Relaxed point defects in InSe (P-3m1)

Each is one defect in a periodic cell, named by the atoms that it adds and removes. Nearby atoms may have rearranged, and its site needn't be the most stable one. Unless it was free, the lattice is the bulk crystal's, which may come from another functional.

One Se vacancy (In36Se35), relaxed in r2SCAN+rVV10:
71
Lattice="-12.0911 0 0 6.0456 -10.4712 0 -18.1367 10.4712 16.7219" pbc="T T T"
In -7.768 -7.15 1.45
In -4.323 -7.15 1.45
In 0 -6.984 1.442
In -10.073 -3.489 1.442
In -6.046 -3.497 1.393
In -2.018 -3.489 1.442
In -8.067 0.003 1.393
In -4.024 0.003 1.393
In -12.091 0.338 1.45
Se -2.111 -8.137 2.633
Se 2.111 -8.137 2.633
Se -8.02 -4.74 2.633
Se -4.071 -4.74 2.633
Se -10.13 -1.085 2.633
Se -1.961 -1.085 2.633
Se 0 -4.654 2.696
Se -6.046 -1.163 2.653
Se -10.074 -5.819 5.7
Se -6.046 -5.839 5.678
Se -2.017 -5.819 5.7
Se -12.091 -2.324 5.7
Se -8.07 -2.332 5.676
Se -4.021 -2.332 5.676
Se -14.087 1.175 5.678
Se -10.095 1.175 5.678
Se -6.046 1.174 5.676
In -6.046 -3.497 6.924
In -16.115 0.003 6.924
In -8.067 0.003 6.924
In -14.105 -3.491 6.96
In -10.078 -3.491 6.96
In -12.091 0.002 6.962
In -18.137 3.492 6.96
In -14.104 3.489 6.962
In -10.078 3.489 6.962
In -14.103 -3.492 9.745
In -10.079 -3.492 9.745
In -6.046 -3.5 9.716
In -16.113 0.005 9.716
In -12.091 0.002 9.746
In -8.069 0.005 9.716
In -18.137 3.494 9.745
In -14.104 3.489 9.746
In -10.078 3.489 9.746
Se -18.137 -1.163 10.962
Se -14.11 -1.162 10.998
Se -10.072 -1.162 10.998
Se -20.151 2.323 10.998
Se -16.122 2.323 10.998
Se -12.091 2.327 11.01
Se -22.171 5.82 10.998
Se -18.137 5.817 11.018
Se -14.103 5.82 10.998
Se -22.157 1.158 14.044
Se -14.116 1.158 14.044
Se -24.182 4.665 14.044
Se -18.137 1.169 14.072
Se -26.203 8.141 14.072
Se -22.162 8.141 14.072
Se -20.168 4.644 14.161
Se -16.105 4.644 14.161
Se -18.137 8.163 14.161
In -20.153 0 15.329
In -16.121 0 15.329
In -24.182 6.98 15.329
In -12.091 0.062 15.357
In -22.221 3.46 15.357
In -18.137 3.466 15.381
In -14.053 3.46 15.357
In -20.173 6.993 15.381
In -16.101 6.993 15.381
